Relaxed structures from a DFT study of the reaction Pb (adatom) + Si (top layer) → Pb (top layer) + Si (adatom) (an adatom's exchange into the top layer) on clean Si(001)-2×1, strained by +3.0% in its plane

They can include metastable forms and reference structures, such as a clean host or a free molecule. Learned potentials proposed many of the starting structures, and made any amorphous part.

A slab (H32PbSi112), relaxed in r2SCAN+rVV10 with the first 64 atoms held:
145
Lattice="15.836 0 0 0 15.836 0 0 0 22.5" pbc="T T F"
H 1.98 0.826 6
H 5.939 0.826 6
H 9.898 0.826 6
H 13.857 0.826 6
H 1.98 3.134 6
H 5.939 3.134 6
H 9.898 3.134 6
H 13.857 3.134 6
H 1.98 4.785 6
H 5.939 4.785 6
H 9.898 4.785 6
H 13.857 4.785 6
H 1.98 7.093 6
H 5.939 7.093 6
H 9.898 7.093 6
H 13.857 7.093 6
H 1.98 8.743 6
H 5.939 8.743 6
H 9.898 8.743 6
H 13.857 8.743 6
H 1.98 11.052 6
H 5.939 11.052 6
H 9.898 11.052 6
H 13.857 11.052 6
H 1.98 12.703 6
H 5.939 12.703 6
H 9.898 12.703 6
H 13.857 12.703 6
H 1.98 15.011 6
H 5.939 15.011 6
H 9.898 15.011 6
H 13.857 15.011 6
Si 1.98 1.98 6.943
Si 5.939 1.98 6.943
Si 9.898 1.98 6.943
Si 13.857 1.98 6.943
Si 1.98 5.939 6.943
Si 5.939 5.939 6.943
Si 9.898 5.939 6.943
Si 13.857 5.939 6.943
Si 1.98 9.898 6.943
Si 5.939 9.898 6.943
Si 9.898 9.898 6.943
Si 13.857 9.898 6.943
Si 1.98 13.857 6.943
Si 5.939 13.857 6.943
Si 9.898 13.857 6.943
Si 13.857 13.857 6.943
Si 0 1.98 8.273
Si 3.959 1.98 8.273
Si 7.918 1.98 8.273
Si 11.877 1.98 8.273
Si 0 5.939 8.273
Si 3.959 5.939 8.273
Si 7.918 5.939 8.273
Si 11.877 5.939 8.273
Si 0 9.898 8.273
Si 3.959 9.898 8.273
Si 7.918 9.898 8.273
Si 11.877 9.898 8.273
Si 0 13.857 8.273
Si 3.959 13.857 8.273
Si 7.918 13.857 8.273
Si 11.877 13.857 8.273
Si 4.024 0.003 9.599
Si 7.91 0.005 9.611
Si 11.925 0.004 9.611
Si 3.97 3.953 9.593
Si 7.868 3.954 9.599
Si 11.896 3.951 9.596
Si 15.784 3.953 9.586
Si 4.011 7.922 9.588
Si 7.897 7.925 9.592
Si 11.927 7.924 9.598
Si 15.823 7.924 9.594
Si 3.972 11.879 9.601
Si 7.878 11.873 9.617
Si 11.885 11.875 9.612
Si 15.769 11.874 9.602
Si 15.825 15.833 9.598
Si 9.878 3.937 10.829
Si 1.949 3.956 10.817
Si 2.01 7.921 10.817
Si 9.911 7.958 10.821
Si 1.942 11.877 10.821
Si 2.016 15.833 10.82
Si 9.922 0.011 10.862
Si 9.882 11.874 10.878
Si 5.971 0.008 11.04
Si 5.906 3.944 11.015
Si 13.844 3.943 11.01
Si 5.951 7.932 11.012
Si 13.887 7.931 11.016
Si 5.911 11.884 11.03
Si 13.82 11.867 11.047
Si 13.889 15.822 11.028
Si 9.911 5.956 12.02
Si 1.986 1.977 12.102
Si 1.979 5.938 12.096
Si 1.971 9.897 12.105
Si 1.978 13.855 12.107
Si 9.906 13.866 12.129
Si 9.897 2.003 12.162
Si 9.893 9.883 12.178
Si 5.942 1.987 12.436
Si 13.88 1.964 12.401
Si 5.901 5.933 12.354
Si 13.891 5.936 12.351
Si 5.917 9.904 12.407
Si 13.839 9.884 12.445
Si 13.853 13.849 12.426
Si 5.935 13.865 12.418
Si 8.03 5.932 13.439
Si 11.78 6.009 13.461
Si 11.803 1.824 13.636
Si 3.83 1.88 13.625
Si 0.137 2.073 13.618
Si 0.128 5.841 13.607
Si 3.829 6.039 13.61
Si 3.822 9.796 13.618
Si 0.121 9.993 13.626
Si 8.008 9.975 13.617
Si 0.126 13.756 13.624
Si 8.036 13.79 13.623
Si 11.754 13.946 13.642
Si 3.83 13.955 13.623
Si 8.037 2.07 13.691
Si 11.739 9.788 13.703
Si 10.984 3.927 14.132
Si 2.949 3.961 14.321
Si 1.008 7.917 14.325
Si 2.949 11.875 14.331
Si 10.865 11.88 14.315
Si 1.011 15.831 14.334
Si 8.96 15.833 14.324
Si 8.64 7.907 14.52
Si 8.776 4.097 14.783
Si 11.017 7.775 14.849
Si 8.643 11.882 14.903
Si 3.235 -0.001 14.983
Si 0.723 3.962 14.969
Si 3.235 7.914 14.979
Si 0.725 11.875 14.98
Si 11.181 15.816 15.03
Pb 9.296 6.488 16.767

A slab (H32PbSi112), relaxed in r2SCAN+rVV10 with the first 64 atoms held:
145
Lattice="15.836 0 0 0 15.836 0 0 0 22.5" pbc="T T F"
H 1.98 0.826 6
H 5.939 0.826 6
H 9.898 0.826 6
H 13.857 0.826 6
H 1.98 3.134 6
H 5.939 3.134 6
H 9.898 3.134 6
H 13.857 3.134 6
H 1.98 4.785 6
H 5.939 4.785 6
H 9.898 4.785 6
H 13.857 4.785 6
H 1.98 7.093 6
H 5.939 7.093 6
H 9.898 7.093 6
H 13.857 7.093 6
H 1.98 8.743 6
H 5.939 8.743 6
H 9.898 8.743 6
H 13.857 8.743 6
H 1.98 11.052 6
H 5.939 11.052 6
H 9.898 11.052 6
H 13.857 11.052 6
H 1.98 12.703 6
H 5.939 12.703 6
H 9.898 12.703 6
H 13.857 12.703 6
H 1.98 15.011 6
H 5.939 15.011 6
H 9.898 15.011 6
H 13.857 15.011 6
Si 1.98 1.98 6.943
Si 5.939 1.98 6.943
Si 9.898 1.98 6.943
Si 13.857 1.98 6.943
Si 1.98 5.939 6.943
Si 5.939 5.939 6.943
Si 9.898 5.939 6.943
Si 13.857 5.939 6.943
Si 1.98 9.898 6.943
Si 5.939 9.898 6.943
Si 9.898 9.898 6.943
Si 13.857 9.898 6.943
Si 1.98 13.857 6.943
Si 5.939 13.857 6.943
Si 9.898 13.857 6.943
Si 13.857 13.857 6.943
Si 0 1.98 8.273
Si 3.959 1.98 8.273
Si 7.918 1.98 8.273
Si 11.877 1.98 8.273
Si 0 5.939 8.273
Si 3.959 5.939 8.273
Si 7.918 5.939 8.273
Si 11.877 5.939 8.273
Si 0 9.898 8.273
Si 3.959 9.898 8.273
Si 7.918 9.898 8.273
Si 11.877 9.898 8.273
Si 0 13.857 8.273
Si 3.959 13.857 8.273
Si 7.918 13.857 8.273
Si 11.877 13.857 8.273
Si 15.822 0.001 9.602
Si 3.97 3.957 9.599
Si 7.867 3.964 9.609
Si 11.886 3.965 9.61
Si 15.772 3.962 9.6
Si 4.011 7.913 9.587
Si 7.898 7.909 9.595
Si 11.934 7.913 9.595
Si 15.825 7.912 9.594
Si 3.972 11.882 9.597
Si 7.867 11.883 9.597
Si 11.897 11.883 9.594
Si 15.782 11.88 9.589
Si 4.025 15.833 9.603
Si 7.91 15.834 9.612
Si 11.917 15.832 9.616
Si 2.016 -0.001 10.821
Si 1.944 3.956 10.821
Si 2.011 7.916 10.818
Si 9.922 7.899 10.817
Si 1.948 11.879 10.818
Si 9.88 11.908 10.821
Si 9.871 3.977 10.858
Si 9.914 15.829 10.874
Si 13.881 0.004 11.033
Si 5.907 3.946 11.029
Si 13.824 3.969 11.041
Si 5.952 7.903 11.011
Si 13.889 7.907 11.017
Si 5.91 11.886 11.019
Si 13.842 11.887 11.015
Si 5.975 15.824 11.047
Si 9.899 9.905 12.019
Si 1.981 1.978 12.107
Si 9.888 1.989 12.123
Si 1.975 5.937 12.101
Si 1.979 9.897 12.099
Si 1.986 13.856 12.106
Si 9.903 5.968 12.16
Si 9.904 13.839 12.178
Si 5.94 1.973 12.426
Si 13.863 1.988 12.416
Si 5.915 5.926 12.405
Si 13.853 5.95 12.438
Si 5.908 9.892 12.359
Si 13.883 9.892 12.364
Si 5.954 13.84 12.446
Si 13.875 13.861 12.413
Si 11.756 9.886 13.458
Si 8.027 9.957 13.467
Si 3.831 1.877 13.626
Si 11.758 1.926 13.614
Si 0.131 2.076 13.624
Si 8.043 2.071 13.637
Si 0.13 5.841 13.624
Si 7.996 5.797 13.637
Si 3.82 6.035 13.619
Si 3.831 9.8 13.61
Si 0.126 9.998 13.611
Si 0.136 13.753 13.622
Si 11.783 13.91 13.624
Si 3.836 13.95 13.626
Si 11.76 6.051 13.699
Si 8.054 13.738 13.699
Si 8.842 7.887 14.172
Si 2.949 3.955 14.334
Si 10.844 3.977 14.339
Si 1.009 7.923 14.323
Si 2.947 11.875 14.328
Si 1.009 15.831 14.334
Si 8.913 15.834 14.328
Si 11.174 11.849 14.588
Si 11.051 8.064 14.845
Si 8.79 11.736 14.838
Si 11.136 0.005 14.855
Si 8.619 3.946 15.013
Si 0.726 3.958 14.979
Si 3.234 7.922 14.972
Si 0.719 11.871 14.986
Si 3.234 15.832 14.981
Pb 10.414 10.507 16.85

A slab (H32PbSi112), relaxed in r2SCAN+rVV10 with the first 64 atoms held:
145
Lattice="15.836 0 0 0 15.836 0 0 0 22.5" pbc="T T F"
H 1.98 0.826 6
H 5.939 0.826 6
H 9.898 0.826 6
H 13.857 0.826 6
H 1.98 3.134 6
H 5.939 3.134 6
H 9.898 3.134 6
H 13.857 3.134 6
H 1.98 4.785 6
H 5.939 4.785 6
H 9.898 4.785 6
H 13.857 4.785 6
H 1.98 7.093 6
H 5.939 7.093 6
H 9.898 7.093 6
H 13.857 7.093 6
H 1.98 8.743 6
H 5.939 8.743 6
H 9.898 8.743 6
H 13.857 8.743 6
H 1.98 11.052 6
H 5.939 11.052 6
H 9.898 11.052 6
H 13.857 11.052 6
H 1.98 12.703 6
H 5.939 12.703 6
H 9.898 12.703 6
H 13.857 12.703 6
H 1.98 15.011 6
H 5.939 15.011 6
H 9.898 15.011 6
H 13.857 15.011 6
Si 1.98 1.98 6.943
Si 5.939 1.98 6.943
Si 9.898 1.98 6.943
Si 13.857 1.98 6.943
Si 1.98 5.939 6.943
Si 5.939 5.939 6.943
Si 9.898 5.939 6.943
Si 13.857 5.939 6.943
Si 1.98 9.898 6.943
Si 5.939 9.898 6.943
Si 9.898 9.898 6.943
Si 13.857 9.898 6.943
Si 1.98 13.857 6.943
Si 5.939 13.857 6.943
Si 9.898 13.857 6.943
Si 13.857 13.857 6.943
Si 0 1.98 8.273
Si 3.959 1.98 8.273
Si 7.918 1.98 8.273
Si 11.877 1.98 8.273
Si 0 5.939 8.273
Si 3.959 5.939 8.273
Si 7.918 5.939 8.273
Si 11.877 5.939 8.273
Si 0 9.898 8.273
Si 3.959 9.898 8.273
Si 7.918 9.898 8.273
Si 11.877 9.898 8.273
Si 0 13.857 8.273
Si 3.959 13.857 8.273
Si 7.918 13.857 8.273
Si 11.877 13.857 8.273
Si 3.98 0.003 9.61
Si 7.869 0.003 9.607
Si 11.882 0.004 9.614
Si 15.775 0 9.597
Si 4.012 3.953 9.582
Si 7.91 3.96 9.604
Si 11.936 3.957 9.602
Si 15.822 3.956 9.599
Si 3.967 7.923 9.591
Si 7.867 7.918 9.594
Si 11.903 7.921 9.597
Si 15.78 7.92 9.591
Si 4.017 11.877 9.595
Si 7.903 11.873 9.605
Si 11.923 11.871 9.609
Si 15.819 11.878 9.601
Si 1.946 0.004 10.822
Si 9.934 3.937 10.843
Si 2.014 3.954 10.813
Si 1.947 7.919 10.819
Si 9.878 7.916 10.817
Si 2.01 11.881 10.82
Si 9.862 0.02 10.859
Si 9.915 11.864 10.852
Si 5.923 0.012 11.047
Si 13.832 0.006 11.035
Si 5.95 3.936 11.003
Si 13.889 3.95 11.033
Si 5.905 7.934 11.007
Si 13.843 7.917 11.027
Si 5.962 11.884 11.03
Si 13.881 11.881 11.035
Si 1.984 1.983 12.109
Si 1.99 5.934 12.094
Si 9.986 5.941 12.074
Si 1.98 9.899 12.101
Si 9.889 9.865 12.134
Si 1.979 13.859 12.107
Si 9.892 13.855 12.119
Si 9.883 1.986 12.176
Si 5.902 5.93 12.331
Si 5.957 1.995 12.443
Si 13.853 1.978 12.43
Si 13.891 5.938 12.402
Si 5.921 9.903 12.41
Si 13.869 9.896 12.415
Si 5.94 13.86 12.42
Si 13.853 13.861 12.421
Si 8.037 5.914 13.39
Si 0.131 1.888 13.627
Si 3.841 2.088 13.622
Si 3.842 5.834 13.607
Si 11.807 5.815 13.618
Si 0.149 6.027 13.615
Si 0.136 9.801 13.621
Si 8.005 9.821 13.641
Si 3.826 10.004 13.618
Si 11.768 9.988 13.63
Si 3.833 13.766 13.619
Si 11.745 13.781 13.619
Si 0.126 13.961 13.625
Si 8.038 13.964 13.63
Si 8.049 1.99 13.686
Si 11.76 2.089 13.655
Si 2.958 0.011 14.332
Si 10.884 0.028 14.32
Si 1.033 3.956 14.347
Si 2.97 7.916 14.32
Si 10.989 7.877 14.294
Si 1.009 11.884 14.332
Si 8.919 11.889 14.339
Si 8.825 4.028 14.686
Si 8.693 7.817 14.758
Si 8.658 0.03 14.931
Si 0.733 0.006 14.979
Si 3.272 3.966 14.997
Si 11.199 3.983 15.047
Si 0.748 7.912 14.961
Si 3.234 11.885 14.976
Si 11.146 11.882 14.951
Pb 7.38 5.839 16.225

A slab (H32PbSi112), relaxed in r2SCAN+rVV10 with the first 64 atoms held:
145
Lattice="15.836 0 0 0 15.836 0 0 0 22.5" pbc="T T F"
H 1.98 0.826 6
H 5.939 0.826 6
H 9.898 0.826 6
H 13.857 0.826 6
H 1.98 3.134 6
H 5.939 3.134 6
H 9.898 3.134 6
H 13.857 3.134 6
H 1.98 4.785 6
H 5.939 4.785 6
H 9.898 4.785 6
H 13.857 4.785 6
H 1.98 7.093 6
H 5.939 7.093 6
H 9.898 7.093 6
H 13.857 7.093 6
H 1.98 8.743 6
H 5.939 8.743 6
H 9.898 8.743 6
H 13.857 8.743 6
H 1.98 11.052 6
H 5.939 11.052 6
H 9.898 11.052 6
H 13.857 11.052 6
H 1.98 12.703 6
H 5.939 12.703 6
H 9.898 12.703 6
H 13.857 12.703 6
H 1.98 15.011 6
H 5.939 15.011 6
H 9.898 15.011 6
H 13.857 15.011 6
Si 1.98 1.98 6.943
Si 5.939 1.98 6.943
Si 9.898 1.98 6.943
Si 13.857 1.98 6.943
Si 1.98 5.939 6.943
Si 5.939 5.939 6.943
Si 9.898 5.939 6.943
Si 13.857 5.939 6.943
Si 1.98 9.898 6.943
Si 5.939 9.898 6.943
Si 9.898 9.898 6.943
Si 13.857 9.898 6.943
Si 1.98 13.857 6.943
Si 5.939 13.857 6.943
Si 9.898 13.857 6.943
Si 13.857 13.857 6.943
Si 0 1.98 8.273
Si 3.959 1.98 8.273
Si 7.918 1.98 8.273
Si 11.877 1.98 8.273
Si 0 5.939 8.273
Si 3.959 5.939 8.273
Si 7.918 5.939 8.273
Si 11.877 5.939 8.273
Si 0 9.898 8.273
Si 3.959 9.898 8.273
Si 7.918 9.898 8.273
Si 11.877 9.898 8.273
Si 0 13.857 8.273
Si 3.959 13.857 8.273
Si 7.918 13.857 8.273
Si 11.877 13.857 8.273
Si 15.776 0 9.596
Si 4.018 3.959 9.595
Si 7.905 3.963 9.605
Si 11.924 3.965 9.609
Si 15.82 3.959 9.601
Si 3.966 7.913 9.592
Si 7.867 7.918 9.594
Si 11.903 7.915 9.597
Si 15.78 7.916 9.591
Si 4.01 11.883 9.582
Si 7.908 11.876 9.603
Si 11.935 11.879 9.602
Si 15.821 11.879 9.599
Si 3.98 15.833 9.609
Si 7.868 15.833 9.608
Si 11.882 15.832 9.614
Si 2.012 3.955 10.819
Si 1.946 7.916 10.819
Si 9.879 7.918 10.817
Si 2.012 11.881 10.813
Si 9.931 11.9 10.841
Si 1.947 15.833 10.822
Si 9.917 3.971 10.852
Si 9.863 15.818 10.859
Si 5.963 3.952 11.03
Si 13.881 3.957 11.035
Si 5.905 7.903 11.008
Si 13.843 7.918 11.028
Si 5.948 11.901 11.003
Si 13.889 11.886 11.032
Si 5.922 15.824 11.047
Si 13.832 15.833 11.034
Si 1.98 1.977 12.106
Si 9.895 1.981 12.121
Si 1.979 5.935 12.103
Si 9.89 5.969 12.136
Si 1.987 9.901 12.093
Si 9.984 9.896 12.071
Si 1.984 13.853 12.109
Si 9.88 13.85 12.173
Si 5.898 9.907 12.332
Si 5.94 1.977 12.421
Si 13.854 1.976 12.421
Si 5.92 5.934 12.41
Si 13.869 5.941 12.416
Si 13.893 9.898 12.401
Si 5.955 13.84 12.443
Si 13.855 13.86 12.427
Si 8.035 9.921 13.388
Si 0.127 1.879 13.622
Si 8.038 1.872 13.631
Si 3.832 2.074 13.62
Si 11.747 2.057 13.622
Si 3.826 5.833 13.62
Si 11.769 5.844 13.634
Si 0.134 6.036 13.626
Si 8.005 6.009 13.639
Si 0.148 9.807 13.616
Si 3.838 10.002 13.607
Si 11.805 10.02 13.611
Si 3.838 13.748 13.621
Si 0.131 13.949 13.627
Si 8.047 13.849 13.686
Si 11.761 13.752 13.65
Si 8.922 3.943 14.338
Si 1.01 3.955 14.335
Si 2.965 7.92 14.321
Si 10.987 7.957 14.286
Si 1.028 11.879 14.346
Si 2.959 15.827 14.331
Si 10.879 15.811 14.317
Si 8.694 8.015 14.749
Si 8.821 11.807 14.679
Si 8.656 15.807 14.936
Si 3.237 3.953 14.981
Si 11.147 3.953 14.958
Si 0.743 7.924 14.97
Si 3.265 11.871 14.995
Si 11.192 11.854 15.033
Si 0.735 15.833 14.974
Pb 7.395 9.988 16.231

A slab (H32PbSi112), relaxed in r2SCAN+rVV10 with the first 64 atoms held:
145
Lattice="15.836 0 0 0 15.836 0 0 0 22.5" pbc="T T F"
H 1.98 0.826 6
H 5.939 0.826 6
H 9.898 0.826 6
H 13.857 0.826 6
H 1.98 3.134 6
H 5.939 3.134 6
H 9.898 3.134 6
H 13.857 3.134 6
H 1.98 4.785 6
H 5.939 4.785 6
H 9.898 4.785 6
H 13.857 4.785 6
H 1.98 7.093 6
H 5.939 7.093 6
H 9.898 7.093 6
H 13.857 7.093 6
H 1.98 8.743 6
H 5.939 8.743 6
H 9.898 8.743 6
H 13.857 8.743 6
H 1.98 11.052 6
H 5.939 11.052 6
H 9.898 11.052 6
H 13.857 11.052 6
H 1.98 12.703 6
H 5.939 12.703 6
H 9.898 12.703 6
H 13.857 12.703 6
H 1.98 15.011 6
H 5.939 15.011 6
H 9.898 15.011 6
H 13.857 15.011 6
Si 1.98 1.98 6.943
Si 5.939 1.98 6.943
Si 9.898 1.98 6.943
Si 13.857 1.98 6.943
Si 1.98 5.939 6.943
Si 5.939 5.939 6.943
Si 9.898 5.939 6.943
Si 13.857 5.939 6.943
Si 1.98 9.898 6.943
Si 5.939 9.898 6.943
Si 9.898 9.898 6.943
Si 13.857 9.898 6.943
Si 1.98 13.857 6.943
Si 5.939 13.857 6.943
Si 9.898 13.857 6.943
Si 13.857 13.857 6.943
Si 0 1.98 8.273
Si 3.959 1.98 8.273
Si 7.918 1.98 8.273
Si 11.877 1.98 8.273
Si 0 5.939 8.273
Si 3.959 5.939 8.273
Si 7.918 5.939 8.273
Si 11.877 5.939 8.273
Si 0 9.898 8.273
Si 3.959 9.898 8.273
Si 7.918 9.898 8.273
Si 11.877 9.898 8.273
Si 0 13.857 8.273
Si 3.959 13.857 8.273
Si 7.918 13.857 8.273
Si 11.877 13.857 8.273
Si 4.021 0 9.596
Si 7.907 0 9.601
Si 11.934 0 9.6
Si 15.821 0 9.604
Si 3.972 3.958 9.602
Si 7.867 3.961 9.602
Si 11.887 3.961 9.607
Si 15.777 3.957 9.594
Si 4.017 7.918 9.595
Si 7.904 7.918 9.597
Si 11.939 7.918 9.597
Si 15.817 7.918 9.598
Si 3.972 11.878 9.601
Si 7.866 11.875 9.602
Si 11.888 11.875 9.607
Si 15.777 11.879 9.593
Si 2.015 0 10.82
Si 9.927 0 10.828
Si 1.945 3.956 10.823
Si 9.865 3.975 10.847
Si 2.008 7.917 10.812
Si 9.927 7.919 10.819
Si 1.946 11.88 10.823
Si 9.865 11.862 10.847
Si 5.968 0 11.032
Si 13.881 0 11.038
Si 5.914 3.946 11.029
Si 13.834 3.955 11.027
Si 5.966 7.918 11.027
Si 13.884 7.918 11.036
Si 5.914 11.89 11.029
Si 13.835 11.88 11.026
Si 1.981 1.978 12.11
Si 9.897 1.982 12.111
Si 1.967 5.943 12.098
Si 9.917 5.967 12.122
Si 1.967 9.893 12.098
Si 9.917 9.871 12.123
Si 1.982 13.858 12.109
Si 9.897 13.856 12.111
Si 5.941 1.974 12.42
Si 13.853 1.981 12.421
Si 5.953 5.936 12.403
Si 13.857 5.926 12.41
Si 5.953 9.9 12.403
Si 13.858 9.909 12.409
Si 5.941 13.862 12.42
Si 13.853 13.854 12.421
Si 3.837 1.874 13.626
Si 11.745 1.895 13.626
Si 0.126 2.075 13.624
Si 8.043 2.072 13.622
Si 0.118 5.835 13.622
Si 8.07 5.882 13.607
Si 3.835 6.022 13.586
Si 11.77 6.047 13.626
Si 3.835 9.814 13.584
Si 11.771 9.789 13.627
Si 0.119 10 13.621
Si 8.071 9.954 13.609
Si 0.127 13.761 13.622
Si 8.044 13.76 13.624
Si 11.745 13.938 13.624
Si 3.837 13.965 13.626
Si 1.011 0.001 14.334
Si 2.951 3.948 14.318
Si 10.877 3.981 14.326
Si 0.992 7.917 14.312
Si 2.949 11.89 14.312
Si 10.875 11.853 14.328
Si 8.922 15.834 14.333
Si 9.024 7.919 14.73
Si 8.645 3.976 14.933
Si 3.241 7.919 14.926
Si 8.644 11.858 14.94
Si 3.239 0.001 14.994
Si 0.728 3.957 14.981
Si 0.728 11.879 14.98
Si 11.146 15.834 14.958
Si 11.368 7.918 15.095
Pb 6.545 7.911 15.441

A slab (H32PbSi112), relaxed in r2SCAN+rVV10 with the first 64 atoms held:
145
Lattice="15.836 0 0 0 15.836 0 0 0 22.5" pbc="T T F"
H 1.98 0.826 6
H 5.939 0.826 6
H 9.898 0.826 6
H 13.857 0.826 6
H 1.98 3.134 6
H 5.939 3.134 6
H 9.898 3.134 6
H 13.857 3.134 6
H 1.98 4.785 6
H 5.939 4.785 6
H 9.898 4.785 6
H 13.857 4.785 6
H 1.98 7.093 6
H 5.939 7.093 6
H 9.898 7.093 6
H 13.857 7.093 6
H 1.98 8.743 6
H 5.939 8.743 6
H 9.898 8.743 6
H 13.857 8.743 6
H 1.98 11.052 6
H 5.939 11.052 6
H 9.898 11.052 6
H 13.857 11.052 6
H 1.98 12.703 6
H 5.939 12.703 6
H 9.898 12.703 6
H 13.857 12.703 6
H 1.98 15.011 6
H 5.939 15.011 6
H 9.898 15.011 6
H 13.857 15.011 6
Si 1.98 1.98 6.943
Si 5.939 1.98 6.943
Si 9.898 1.98 6.943
Si 13.857 1.98 6.943
Si 1.98 5.939 6.943
Si 5.939 5.939 6.943
Si 9.898 5.939 6.943
Si 13.857 5.939 6.943
Si 1.98 9.898 6.943
Si 5.939 9.898 6.943
Si 9.898 9.898 6.943
Si 13.857 9.898 6.943
Si 1.98 13.857 6.943
Si 5.939 13.857 6.943
Si 9.898 13.857 6.943
Si 13.857 13.857 6.943
Si 0 1.98 8.273
Si 3.959 1.98 8.273
Si 7.918 1.98 8.273
Si 11.877 1.98 8.273
Si 0 5.939 8.273
Si 3.959 5.939 8.273
Si 7.918 5.939 8.273
Si 11.877 5.939 8.273
Si 0 9.898 8.273
Si 3.959 9.898 8.273
Si 7.918 9.898 8.273
Si 11.877 9.898 8.273
Si 0 13.857 8.273
Si 3.959 13.857 8.273
Si 7.918 13.857 8.273
Si 11.877 13.857 8.273
Si 4.024 0.003 9.599
Si 7.91 0.005 9.611
Si 11.927 0.005 9.61
Si 3.97 3.953 9.594
Si 7.864 3.954 9.598
Si 11.896 3.95 9.596
Si 15.784 3.953 9.587
Si 4.012 7.922 9.589
Si 7.897 7.925 9.593
Si 11.927 7.924 9.597
Si 15.823 7.924 9.595
Si 3.973 11.878 9.602
Si 7.878 11.873 9.616
Si 11.885 11.875 9.612
Si 15.769 11.874 9.602
Si 15.825 15.834 9.598
Si 9.875 3.938 10.824
Si 1.948 3.957 10.818
Si 2.01 7.92 10.817
Si 9.913 7.955 10.82
Si 1.943 11.877 10.821
Si 2.016 15.834 10.819
Si 9.923 0.014 10.86
Si 9.881 11.871 10.877
Si 5.971 0.009 11.041
Si 5.906 3.946 11.017
Si 13.843 3.943 11.01
Si 5.952 7.93 11.014
Si 13.886 7.93 11.016
Si 5.913 11.882 11.032
Si 13.82 11.867 11.046
Si 13.888 15.823 11.028
Si 9.903 5.953 12.018
Si 1.985 1.977 12.102
Si 1.979 5.938 12.097
Si 1.971 9.897 12.105
Si 1.978 13.856 12.106
Si 9.907 13.865 12.125
Si 9.894 2.005 12.162
Si 9.892 9.881 12.18
Si 5.942 1.989 12.438
Si 13.879 1.966 12.403
Si 5.906 5.933 12.36
Si 13.888 5.935 12.352
Si 5.92 9.902 12.412
Si 13.839 9.883 12.444
Si 13.854 13.85 12.426
Si 5.934 13.865 12.417
Si 8.035 5.93 13.448
Si 11.774 6.005 13.46
Si 11.801 1.831 13.639
Si 3.83 1.883 13.625
Si 0.137 2.073 13.618
Si 0.126 5.84 13.606
Si 3.83 6.037 13.611
Si 3.822 9.796 13.619
Si 0.121 9.993 13.625
Si 8.011 9.962 13.622
Si 0.127 13.754 13.625
Si 8.037 13.795 13.619
Si 11.753 13.946 13.639
Si 3.83 13.954 13.623
Si 8.036 2.082 13.697
Si 11.741 9.783 13.702
Si 10.966 3.928 14.144
Si 8.952 0.006 14.337
Si 2.948 3.963 14.325
Si 1.001 7.916 14.328
Si 2.946 11.874 14.33
Si 10.872 11.877 14.321
Si 1.007 15.831 14.337
Si 8.635 7.897 14.554
Si 8.76 4.103 14.814
Si 11.015 7.775 14.844
Si 8.65 11.881 14.884
Si 3.233 -0.001 14.976
Si 0.722 3.962 14.969
Si 3.23 7.913 14.974
Si 0.723 11.874 14.983
Si 11.176 15.818 15.019
Pb 9.345 6.509 16.808
